Relaxed structures from a DFT study of the aqueous oxidation of the Si-Si bond of Si(OH)3-SiH3 (a cluster model of silicon) by HO2⁻; no further explicit waters, multistep oxidation

They can include metastable forms and fragments. Learned potentials proposed many of the starting structures.

The reactants' complex (7 H, 5 O and 2 Si atoms, charge -1, singlet), relaxed in B3LYP-D4 in a continuum of water:
14
pbc="F F F"
O -0.585 -1.101 -0.894
Si 0.652 -0.291 -0.12
O 1.936 -1.341 -0.367
O 0.313 0.013 1.403
Si 1.111 1.676 -1.329
O -2.105 -0.178 2.11
O -2.642 -1.041 1.082
H -1.401 -1.141 -0.35
H 2.803 -1.04 -0.055
H -1.099 -0.096 1.833
H 1.318 1.437 -2.787
H 0 2.663 -1.207
H 2.343 2.355 -0.83
H -2.644 -1.917 1.509

The products' complex (7 H, 5 O and 2 Si atoms, charge -1, singlet), relaxed in B3LYP-D4 in a continuum of water:
14
pbc="F F F"
O 1.44 0.537 -0.868
Si 0.181 1.248 -0.251
O 0.459 2.178 1.107
O -0.533 2.231 -1.393
Si -1.433 -1.332 0.511
O -0.999 0.233 0.308
O 2.19 -1.843 -0.078
H 1.884 -0.929 -0.386
H 1.169 2.832 1.031
H -1.295 2.751 -1.098
H -1.071 -2.147 -0.677
H -2.903 -1.382 0.701
H -0.774 -1.909 1.709
H 1.686 -2.468 -0.618

An intermediate (7 H, 5 O and 2 Si atoms, charge -1, singlet), relaxed in B3LYP-D4 in a continuum of water:
14
pbc="F F F"
O 0.245 0.767 -1.74
Si -0.212 0.158 -0.224
O -1.63 -0.627 -0.884
O -1.054 1.304 0.712
Si 0.427 -1.971 0.619
O 1.326 0.705 0.574
O 1.579 2.155 0.448
H 1.029 1.335 -1.691
H -2.092 -0.117 -1.567
H -2.006 1.315 0.545
H 1.636 -2.044 1.489
H 0.681 -2.924 -0.505
H -0.68 -2.583 1.415
H 0.751 2.528 0.809
